Relaxed structures from a DFT study of gaseous PCl2(OSiMe3); name: dichloro(trimethylsiloxy)phosphine

They can include metastable forms and fragments. An ion may have rearranged or come apart. Learned potentials proposed many of the starting structures.

The neutral form of PCl2(OSiMe3) (3 C, 2 Cl, 9 H, 1 O, 1 P and 1 Si atoms, singlet), relaxed in ωB97X-D3(BJ):
17
pbc="F F F"
P 2.821 0.392 0.52
Cl 3.2 0.437 -1.519
Cl 2.193 2.364 0.743
C -0.766 -1.988 -0.048
Si -0.171 -0.235 0.116
C -1.043 0.656 1.494
C -0.299 0.684 -1.492
O 1.456 -0.389 0.578
H -0.202 -2.524 -0.827
H -1.833 -2.009 -0.323
H -0.648 -2.537 0.9
H -2.125 0.707 1.289
H -0.904 0.132 2.453
H -0.666 1.684 1.605
H 0.15 1.686 -1.425
H -1.363 0.801 -1.756
H 0.199 0.139 -2.309

The cation of PCl2(OSiMe3) (3 C, 2 Cl, 9 H, 1 O, 1 P and 1 Si atoms, charge +1, doublet), relaxed in ωB97X-D3(BJ):
17
pbc="F F F"
P 2.565 0.538 0.658
Cl 4.28 -0.233 0.121
Cl 2.489 2.42 0.089
C -0.849 -1.984 0.009
Si -0.374 -0.208 -0.038
C -0.886 0.783 1.435
C -0.619 0.636 -1.659
O 1.423 -0.286 0.112
H -0.39 -2.546 -0.819
H -1.943 -2.072 -0.092
H -0.561 -2.458 0.96
H -1.986 0.859 1.451
H -0.581 0.303 2.378
H -0.493 1.811 1.409
H -0.225 1.664 -1.658
H -1.699 0.697 -1.871
H -0.15 0.076 -2.483

The anion of PCl2(OSiMe3) (3 C, 2 Cl, 9 H, 1 O, 1 P and 1 Si atoms, charge -1, doublet), relaxed in ωB97X-D3(BJ):
17
pbc="F F F"
P 2.361 0.215 1.496
Cl 2.979 -1.914 0.588
Cl 1.791 2.556 1.696
C -0.87 -1.799 -0.229
Si -0.214 -0.076 0.079
C -1.605 1.087 0.528
C 0.708 0.549 -1.415
O 0.795 -0.171 1.395
H -0.023 -2.474 -0.43
H -1.561 -1.822 -1.089
H -1.405 -2.177 0.657
H -2.328 1.191 -0.3
H -2.146 0.726 1.418
H -1.182 2.076 0.763
H 1.116 1.553 -1.215
H 0.037 0.604 -2.289
H 1.547 -0.125 -1.651

The neutral form of PCl(OSiMe3) (3 C, 1 Cl, 9 H, 1 O, 1 P and 1 Si atoms, doublet), relaxed in ωB97X-D3(BJ):
16
pbc="F F F"
P -0.544 -2.991 0.284
Cl -1.998 -2.577 -1.134
C 0.156 0.401 -1.723
Si 0.204 -0.029 0.084
C -1.361 0.461 0.962
C 1.705 0.692 0.91
O 0.392 -1.703 0.228
H 1.059 0.036 -2.237
H -0.722 -0.041 -2.216
H 0.111 1.495 -1.852
H -1.48 1.557 0.941
H -2.247 0.013 0.486
H -1.339 0.143 2.017
H 1.75 0.406 1.973
H 1.686 1.793 0.853
H 2.629 0.343 0.423

The cation of PCl(OSiMe3) (3 C, 1 Cl, 9 H, 1 O, 1 P and 1 Si atoms, charge +1, singlet), relaxed in ωB97X-D3(BJ):
16
pbc="F F F"
P 1.328 -2.724 0.317
Cl 2.699 -2.107 -0.963
C -0.478 0.006 -1.717
Si -0.202 0.087 0.105
C -1.72 0.246 1.13
C 1.232 1.113 0.644
O 0.346 -1.608 0.505
H 0.451 -0.185 -2.276
H -1.224 -0.759 -1.983
H -0.871 0.979 -2.056
H -2.157 1.247 0.977
H -2.481 -0.497 0.847
H -1.499 0.139 2.203
H 1.454 0.977 1.714
H 0.98 2.177 0.496
H 2.141 0.909 0.058

The anion of PCl(OSiMe3) (3 C, 1 Cl, 9 H, 1 O, 1 P and 1 Si atoms, charge -1, singlet), relaxed in ωB97X-D3(BJ):
16
pbc="F F F"
P -0.013 -2.256 1.884
Cl -0.236 -0.995 3.652
C 1.034 -0.886 -1.311
Si -0.175 -0.148 -0.077
C -1.52 0.738 -1.056
C 0.718 1.116 0.975
O -0.943 -1.308 0.794
H 0.522 -1.6 -1.977
H 1.827 -1.427 -0.772
H 1.496 -0.1 -1.934
H -1.095 1.532 -1.694
H -2.062 0.028 -1.703
H -2.252 1.198 -0.372
H 1.205 1.876 0.339
H 1.478 0.615 1.593
H 0.016 1.619 1.658
